Relaxed structures: amorphous Bi26Ge9Te65 oxide

A learned potential made each cell by melting and quenching, and DFT then relaxed it at 0 K.

A cell of the glass, with its volume free (Bi10Ge3O67Te23), relaxed in r2SCAN+rVV10:
103
Lattice="11.7583 0 0 0 11.7583 0 0 0 11.7583" pbc="T T T"
Bi 6.403 3.542 0.245
O 7.88 5.325 0.267
Te 4.032 6.33 0.25
O 10.607 1.294 0.538
O 2.171 6.524 0.651
O 4.416 8.092 0.764
O 1.198 3.738 0.985
O 10.02 3.706 1.029
O 11.605 8.721 0.999
Bi 6.985 8.49 1.152
O 8.9 9.575 1.254
O 5.954 1.459 1.405
Te 9.46 5.463 1.357
Te 7.331 0.228 1.48
Bi 0.727 1.574 1.466
Bi 2.175 9.028 1.633
O 4.524 5.458 1.894
O 3.755 10.607 1.902
O 6.407 10.466 2.232
Te 10.431 9.474 2.317
O 1.161 10.924 2.438
Te 1.54 4.79 2.488
O 11.59 5.8 2.541
O 9.941 7.781 3.102
O 7.865 0.787 3.242
O 7.981 4.36 3.228
O 11.309 0.747 3.474
Te 4.649 10.256 3.477
O 0.795 3.415 3.572
O 3.227 7.235 3.556
O 6.898 8.139 3.61
Ge 11.389 6.965 3.938
O 0.619 8.436 3.913
Te 4.519 5.889 4.031
O 2.182 1.159 4.146
O 4.909 0.217 4.18
O 3.569 4.265 4.163
O 8.898 10.173 4.245
Te 1.109 11.36 4.274
Te 10.237 2.119 4.408
Te 5.648 2.194 4.559
O 2.878 10.273 4.559
Ge 7.969 11.658 4.857
Te 7.971 4.884 5.018
O 0.966 6.049 4.986
Te 7.837 8.674 5.11
O 10.354 6.634 5.409
O 9.408 0.777 5.529
Bi 1.899 2.857 5.451
O 6.391 3.857 5.519
Bi 2.225 7.891 5.469
O 6.85 1.193 5.619
O 9.322 3.718 5.64
O 6.886 10.333 5.617
O 11.514 2.254 5.776
O 3.889 6.45 5.898
O 4.361 2.1 5.96
O 6.392 7.504 6.266
Bi 4.171 11.755 6.663
Te 11.482 5.837 6.8
O 2.102 0.847 6.863
O 0.969 7.127 7.35
Te 5.084 7.292 7.573
O 7.871 4.734 7.688
Te 10.504 8.83 7.815
O 5.064 5.429 7.932
O 10.265 6.736 8.047
O 8.655 8.887 7.992
Bi 9.979 2.587 8.115
Te 6.287 3.884 8.189
O 10.648 10.913 8.249
O 5.563 0.174 8.344
O 0.527 2.584 8.345
O 7.626 2.078 8.591
O 2.821 10.654 8.633
Te 1.386 0.938 8.666
O 3.102 1.769 9.065
Te 2.4 5.024 9.084
O 6.352 7.453 9.08
Te 7.29 9.241 9.641
Te 6.674 0.854 9.676
O 0.658 5.277 9.723
O 3.02 6.681 9.7
O 10.967 8.811 9.651
O 10.078 1.217 9.835
Bi 8.531 5.897 9.798
O 9.818 3.739 9.973
O 6.651 4.518 9.978
Te 3.64 10.063 10.222
Te 10.537 11.058 10.153
O 5.469 2.234 10.279
O 8.729 10.695 10.295
O 3.171 3.997 10.517
O 8.185 7.996 10.736
Bi 0.408 7.19 10.901
O 4.041 0.004 10.956
O 1.515 1.37 11.033
Te 3.366 1.937 10.989
O 2.086 9.666 11.233
Ge 9.762 2.553 11.341
O 6.391 9.806 11.309
O 10.311 6.2 11.546
O 8.02 2.216 11.551

A cell of the glass, with its volume free (Bi8Ge3O64Te23), relaxed in r2SCAN+rVV10:
98
Lattice="11.6275 0 0 0 11.6275 0 0 0 11.6275" pbc="T T T"
Te 4.783 0.347 0.125
O 4.029 2.205 0.728
O 1.713 8.991 0.683
Te 8.809 11.144 0.678
O 10.003 0.893 1.123
O 9.405 4.408 1.122
O 9.448 7.347 1.072
O 6.059 0.606 1.427
Bi 0.419 11.451 1.365
Te 7.675 6.625 1.615
O 1.627 1.778 1.692
O 4.388 9.436 1.838
O 7.227 8.461 1.927
Te 4.04 5.457 2.08
O 5.758 4.209 2.178
O 5.414 6.725 2.177
Ge 2.74 8.901 2.209
O 2.7 7.045 2.287
O 0.234 3.896 2.538
Ge 10.126 4.226 2.739
O 10.233 10.39 2.704
O 1.997 10.543 2.657
Te 6.534 2.758 3.048
Te 3.991 0.436 3.158
O 9.332 2.778 3.339
O 0.107 0.903 3.39
Te 1.186 2.525 3.513
Bi 5.639 8.739 3.538
Te 10.008 8.721 3.53
O 9.818 5.664 3.636
O 0.254 8.502 3.63
O 4.928 2.014 3.846
O 3.605 5.095 3.863
O 2.859 8.76 4.141
O 5.14 10.881 4.073
O 7.672 9.545 4.365
Bi 1.797 6.879 4.527
O 2.758 0.687 4.563
Te 10.007 1.391 4.626
O 6.943 3.591 4.669
Bi 1.387 10.326 4.933
O 11.381 2.712 4.995
O 9.973 9.394 5.405
O 8.226 6.93 5.565
O 11.093 6.574 5.749
Te 9.405 5.531 5.809
Te 4.888 5.409 5.977
O 11.022 0.245 6.066
O 3.464 6.658 6.061
O 1.21 8.397 6.241
O 5.214 9.224 6.247
Te 8.121 9.398 6.185
O 9.115 2.242 6.251
Te 5.026 11.11 6.457
O 7.093 11.154 6.459
Te 7.265 2.445 6.667
O 4.036 3.942 6.799
O 2.777 10.734 6.83
Te 2.189 2.915 7.071
O 7.352 4.229 7.27
Te 11.316 7.818 7.258
O 5.409 6.226 7.654
O 1.055 1.303 7.818
O 9.707 5.985 7.759
O 9.289 10.517 7.76
Te 10.672 0.232 7.926
O 3.432 1.646 7.92
Bi 4.224 8.058 7.963
O 0.894 6.817 8.281
O 4.965 10.935 8.345
O 7.584 1.765 8.443
O 1.485 3.996 8.359
O 0.407 10.595 8.371
Te 2.32 11.624 8.496
Bi 7.608 5.658 9.025
Bi 7.249 11.274 9.068
O 6.068 8.246 9.2
Te 5.261 2.99 9.311
Bi 11.473 5.338 9.6
O 9.161 4.52 10.042
O 10.371 7.423 9.989
O 3.661 3.515 10.132
O 6.364 4.194 10.194
O 5.688 1.352 10.339
O 3.482 7.944 10.298
O 8.637 0.339 10.628
Te 1.643 8.085 10.611
O 2.02 1.137 10.695
O 7.956 9.024 10.778
O 5.971 10.504 10.936
O 11.153 3.041 10.954
O 1.282 6.314 11.091
Te 6.06 8.538 11.067
Ge 9.543 8.291 11.202
Te 9.354 3.088 11.289
O 7.157 6.58 11.425
Te 2.382 2.748 11.545
O 10.229 9.909 11.617

A cell of the glass, with its volume free (Bi10Ge3O67Te23), relaxed in r2SCAN+rVV10:
103
Lattice="11.7671 0 0 0 11.7671 0 0 0 11.7671" pbc="T T T"
O 11.457 7.13 0.12
Bi 7.394 9.45 0.085
O 0.401 2.643 0.166
O 4.863 6.7 0.222
Te 3.928 0.097 0.521
O 3.248 4.271 0.598
O 7.644 6.51 0.67
O 9.286 8.737 0.887
Bi 1.281 4.958 1.114
O 10.218 0.769 1.155
Bi 7.779 1.362 1.402
Te 6.084 5.816 1.425
O 1.26 0.555 1.815
Bi 9.64 6.744 1.757
Te 11.626 1.784 1.891
O 7.963 3.556 1.93
O 1.572 8.725 2.025
O 7.854 10.503 2.11
O 4.149 11.098 2.308
O 6 7.686 2.381
O 5.714 1.573 2.466
Te 9.616 9.929 2.544
O 2.765 6.113 2.578
O 1.69 3.643 3.166
O 0.171 6.585 3.204
O 10.215 4.354 3.386
O 9.421 8.24 3.371
O 9.075 1.745 3.465
O 7.927 5.79 3.534
Te 1.791 7.487 3.524
Te 5.666 0.113 3.624
Bi 1.759 10.921 3.57
Te 8.499 3.718 3.732
O 11.353 0.589 3.902
Te 3.132 4.419 4.088
Te 5.545 8.258 4.115
O 0.179 9.535 4.382
O 9.11 10.745 4.471
O 4.192 0.484 4.757
O 4.902 6.663 4.823
O 6.745 1.283 4.931
Te 9.783 0.651 5.013
O 7.23 8.151 5.029
O 2.214 5.683 5.139
Ge 8.082 6.575 5.121
Bi 11.429 5.398 5.177
O 3.177 9.779 5.219
O 1.832 0.463 5.414
Te 1.039 2.166 5.433
O 2.689 3.098 5.648
O 5.469 3.759 5.739
O 9.721 6.642 5.656
O 0.424 7.4 5.908
Te 11.207 9.12 6.057
O 5.724 10.418 6.067
O 10.077 3.304 6.185
Te 6.61 2.417 6.45
Te 3.867 11.052 6.371
O 11.147 11.302 6.425
O 7.381 5.659 6.456
Bi 5.283 5.635 6.929
O 0.588 1.895 7.268
O 0.899 9.42 7.276
Te 7.23 10.333 7.328
O 7.822 0.313 7.417
O 5.292 1.507 7.452
Bi 1.893 7.507 7.64
O 11.489 5.144 7.652
Te 9.952 4.117 7.865
O 6.107 7.95 7.917
O 3.618 9.313 7.94
Te 0.511 11.757 8.057
O 4.181 4.136 8.294
Te 3.365 2.505 8.535
Te 8.214 7.169 8.739
O 5.999 10.537 8.741
O 10.709 11.005 8.911
O 6.893 3.274 9.023
O 10.602 2.868 9.185
O 3.8 7.058 9.222
Te 4.878 8.645 9.215
O 0.534 7.551 9.323
O 6.989 5.91 9.426
O 2.037 3.466 9.615
O 0.677 1.114 9.734
Bi 6.385 1.075 9.683
O 9.655 6.301 9.811
O 8.041 8.629 9.856
O 4.33 1.818 10.026
Ge 0.406 2.926 10.128
Ge 11.374 6.384 10.257
Te 7.612 4.143 10.534
O 0.07 4.742 10.653
Te 10.392 11.701 10.783
Te 3.764 5.444 10.91
O 8.567 11.099 11.047
O 7.635 2.26 11.213
O 2.228 6.468 11.422
O 3.22 10.33 11.515
O 11.416 10.342 11.536
O 6.055 4.427 11.592
Bi 1.306 8.779 11.604
O 5.753 11.649 11.733

A cell of the glass, with its volume free (Bi8Ge4O64Te22), relaxed in r2SCAN+rVV10:
98
Lattice="11.6287 0 0 0 11.6287 0 0 0 11.6287" pbc="T T T"
O 6.243 1.54 0.165
O 0.965 11.292 0.243
Te 5.981 4.422 0.683
Te 10.482 7.455 0.766
Ge 2.445 0.059 0.992
O 3.019 3.705 1.143
O 7.727 4.727 1.339
O 5.216 6.116 1.294
O 9.022 10.112 1.588
O 3.204 10.203 1.648
O 10.876 5.904 1.701
Te 7.323 0.739 1.916
O 5.719 11.367 2.043
O 2.357 1.23 2.284
O 9.595 2.851 2.443
O 4.821 8.295 2.375
O 11.6 8.747 2.476
Te 4.035 2.579 2.558
O 6.756 2.239 2.882
O 1.818 6.678 3.015
O 5.053 4.271 3.099
O 10.637 0.164 3.249
Bi 0.619 4.773 3.237
Te 4.78 6.301 3.156
Te 4.234 9.845 3.211
Te 9.296 10.206 3.402
Bi 8.02 3.965 3.487
O 7.667 8.836 3.54
Ge 10.356 1.828 3.641
O 2.646 3.217 3.749
O 6.578 6.33 3.747
O 7.955 11.587 3.699
Te 0.981 8.089 3.902
O 0.285 2.533 4.063
O 2.575 9.171 4.085
O 4.089 1.326 4.357
O 10.354 5.215 4.431
Te 1.976 1.532 4.605
O 9.333 2.249 5.062
Te 7.207 7.893 5.084
O 5.337 8.231 5.134
O 6.273 2.78 5.426
O 1.281 5.135 5.367
Te 5.843 0.974 5.572
O 4.005 4.489 6.057
O 7.577 9.68 6.093
O 11.427 0.797 6.333
O 2.032 2.468 6.282
Te 10.295 4.777 6.315
O 0.244 9.64 6.281
Te 9.364 0.629 6.359
Ge 2.303 4.225 6.437
O 8.478 5.11 6.44
Te 5.87 4.534 6.576
O 2.495 11.282 6.584
O 7.306 0.78 7.01
O 4.617 1.32 7.021
Ge 0.786 11.124 7.009
O 10.931 6.342 7.201
Bi 4.289 7.979 7.198
Te 10.353 8.576 7.186
O 4.776 10.205 7.508
O 9.56 10.453 7.684
O 9.496 1.793 7.842
O 6.337 8.139 7.764
O 5.25 5.958 7.861
Te 7.538 9.717 8.02
Te 3.789 0.015 8.144
O 6.232 3.558 8.11
O 1.886 4.467 8.119
O 8.706 8.233 8.438
O 11.502 8.454 8.626
O 0.739 11.471 8.744
Bi 0.142 2.182 8.914
Bi 7.547 1.966 9.087
Bi 0.835 6.106 9.217
Bi 6.946 6.392 9.236
O 3.215 7.561 9.223
O 5.438 0.55 9.399
O 11.047 4.345 9.628
O 8.342 3.94 10.095
Bi 0.86 9.746 10.277
O 10.382 1.669 10.426
O 5.862 7.964 10.363
O 8.2 0.026 10.54
O 3.819 9.884 10.453
O 5.795 5.125 10.609
O 10.445 10.183 10.603
O 1.507 2.439 10.657
Te 2.925 3.635 10.845
O 2.021 5.253 10.894
Te 4.051 8.056 10.86
O 9.626 6.23 10.963
Te 9.835 4.317 11.138
Te 5.418 11.52 11.208
O 0.378 7.652 11.324
Te 9.825 0.101 11.475
O 3.713 0.747 11.552

A cell of the glass, with its volume free (Bi10Ge3O67Te23), relaxed in r2SCAN+rVV10:
103
Lattice="11.9173 0 0 0 11.9173 0 0 0 11.9173" pbc="T T T"
O 10.953 3.661 0.035
Te 1.673 1.098 0.055
Bi 10.071 1.408 0.101
Bi 6.784 2.429 0.07
O 2.316 5.202 0.256
Te 9.679 4.915 0.644
Te 1.285 6.723 0.639
Bi 6.635 9.411 0.687
O 2.649 2.465 0.86
O 7.579 7.34 0.888
O 0.101 1.341 1.041
O 2.137 11.502 1.085
O 8.552 3.411 1.177
O 3.783 9.355 1.273
O 8.636 9.831 1.496
O 11.348 9.265 1.59
O 6.627 11.685 1.833
O 5.125 2.144 1.977
O 9.897 0.46 2.32
O 0.585 5.771 2.263
Te 3.602 3.517 2.519
Ge 8.012 7.191 2.573
Ge 5.344 0.549 2.76
O 9.732 7.167 2.915
O 7.437 5.577 3.114
Ge 10.852 8.516 3.13
Bi 2.444 10.223 3.071
Bi 8.473 11.085 3.234
O 2.904 6.893 3.281
O 4.084 11.495 3.344
O 6.871 8.281 3.354
Te 11.358 1.142 3.569
Te 6.969 3.792 3.6
Te 5.058 7.177 3.553
O 3.17 2.017 3.67
O 0.576 11.588 3.707
O 5.116 4.188 3.794
O 0.495 8.105 3.784
O 2.346 4.313 3.932
Te 1.325 6.192 4
O 4.412 8.909 4.015
O 10.013 9.698 4.108
O 6.22 1.136 4.265
O 10.241 0.473 4.941
O 0.636 2.345 5.145
O 5.453 6.708 5.285
Te 2.443 2.546 5.412
O 7.409 3.962 5.387
O 2.653 10.032 5.455
O 5.8 10.516 5.643
Bi 11.169 10.497 5.909
Te 6.573 0.327 6.006
O 2.697 0.736 6.034
O 10.687 5.483 6.027
Te 4.276 9.287 5.997
O 2.564 6.79 6.248
Te 10.099 3.655 6.489
O 8.369 7.081 6.511
O 10.928 8.27 6.542
Bi 6.881 5.609 6.938
O 5.31 1.217 6.981
O 9.343 10.88 7.078
Te 1.918 5.386 7.257
Te 10.065 6.873 7.38
Te 2.233 11.458 7.491
O 11.612 0.181 7.646
O 9.234 1.879 7.637
O 8.807 4.456 7.625
O 3.954 10.552 7.578
O 11.531 3.444 7.728
O 0.7 6.281 8.343
Te 9.909 0.233 8.418
O 3.349 5.332 8.523
O 7.372 0.44 8.658
Te 7.285 2.364 8.689
O 1.817 9.244 8.651
O 6.386 7.654 8.755
Te 7.524 9.192 8.807
O 2.909 0.583 8.925
O 9.152 8.358 8.999
O 6.568 4.798 9.201
Bi 3.963 7.685 9.182
Bi 5.033 0.027 9.371
Te 0.551 8.169 9.494
Te 11.437 3.738 9.739
O 1.372 3.607 9.843
O 5.64 2.08 9.931
O 11.168 1.879 10.051
O 8.259 2.49 10.302
Bi 3.396 4.319 10.543
O 2.027 7.404 10.473
O 4.637 9.198 10.585
O 7.47 9.76 10.623
Te 6.665 5.844 10.742
O 4.623 6.232 10.658
O 8.769 5.227 10.962
O 0.21 9.373 11.041
O 10.318 11.194 11.45
O 4.33 11.684 11.497
Te 3.218 10.122 11.586
O 11.592 6.419 11.659
O 6.018 4.411 11.899
Te 10.333 9.4 11.869

A cell of the glass, with its volume free (Bi8Ge3O64Te23), relaxed in r2SCAN+rVV10:
98
Lattice="11.5942 0 0 0 11.5942 0 0 0 11.5942" pbc="T T T"
Bi 10.21 11.097 0.206
O 2.519 8.206 0.507
O 0.725 10.226 0.613
O 3.181 5.037 0.671
O 10.57 2.045 0.797
O 5.773 1.664 1.026
O 9.868 9.128 1.089
Te 4.244 0.465 1.266
O 10.929 4.618 1.27
Bi 8.747 5.206 1.545
Te 4.288 6.988 1.474
Te 5.417 3.838 1.588
O 5.817 5.763 1.718
Te 1.173 8.715 1.698
O 1.677 3.073 1.851
O 8.371 11.208 2.004
O 5.654 10.949 2.13
O 5.352 8.405 2.16
O 7.114 3.61 2.405
Te 8.587 8.805 2.431
O 9.304 7.067 2.53
Te 11.513 3.351 2.585
Te 7.01 0.531 2.892
O 2.341 9.563 2.881
O 4.279 1.372 3.106
O 9.411 4.137 3.371
O 11.506 11.316 3.461
Te 1.792 0.019 3.708
O 0.629 4.838 3.791
O 9.695 9.327 3.911
Bi 3.24 3.003 4.13
Bi 5.148 9.149 4.155
O 7.529 5.656 4.284
Te 11.103 6.357 4.489
O 7.144 8.294 4.465
O 6.743 11.053 4.493
Te 7.903 3.82 4.595
O 0.785 7.696 4.645
O 1.561 1.725 4.658
Ge 10.269 10.821 4.665
O 9.146 0.573 4.778
O 4.827 7.017 4.799
O 2.203 10.729 5.312
O 3.43 4.686 5.74
O 4.292 1.998 5.842
Te 7.172 6.923 5.773
O 6.263 4.19 6.006
O 9.122 4.213 6.04
Te 3.352 6.591 6.008
O 9.093 7.148 6.05
Bi 7.539 0.698 6.219
O 11.048 10.457 6.17
O 11.272 5.783 6.312
Bi 1.224 9.197 6.632
O 3.634 8.724 6.688
Te 10.79 3.265 6.814
Te 3.307 0.955 7.135
O 9.519 1.854 7.224
O 6.448 9.062 7.161
O 4.789 11.271 7.154
Te 4.936 4.153 7.336
O 4.678 6.147 7.429
Ge 9.788 6.071 7.447
Ge 4.849 9.545 7.648
O 8.497 11.04 7.568
O 1.979 6.559 7.809
O 8.144 6.006 8.115
O 0.228 2.075 8.18
O 10.381 4.439 8.241
O 2.08 10.768 8.156
Te 10.659 0.55 8.432
O 10.588 7.366 8.458
Te 8.162 9.419 8.638
O 3.955 1.759 8.688
O 6.194 4.061 8.802
O 4.445 9.14 9.35
O 1.084 8.793 9.495
O 6.806 10.469 9.536
O 2.85 4.602 9.615
Te 2.502 6.504 9.579
O 9.692 1.389 9.898
O 9.534 10.028 9.92
Bi 7.342 5.532 10.008
O 7.086 8.024 10.036
Te 1.862 10.41 10.036
O 0.352 0.025 10.093
Bi 5.571 1.927 10.249
O 0.719 6.104 10.312
Te 10.867 7.426 10.338
Te 10.341 3.062 10.814
O 9.567 6.15 10.797
Te 5.77 9.214 10.779
O 8.581 3.607 11.049
O 4.785 11.515 11.04
O 4.917 7.311 11.316
O 3.582 2.342 11.411
Te 2.249 3.705 11.384
O 5.869 3.931 11.378
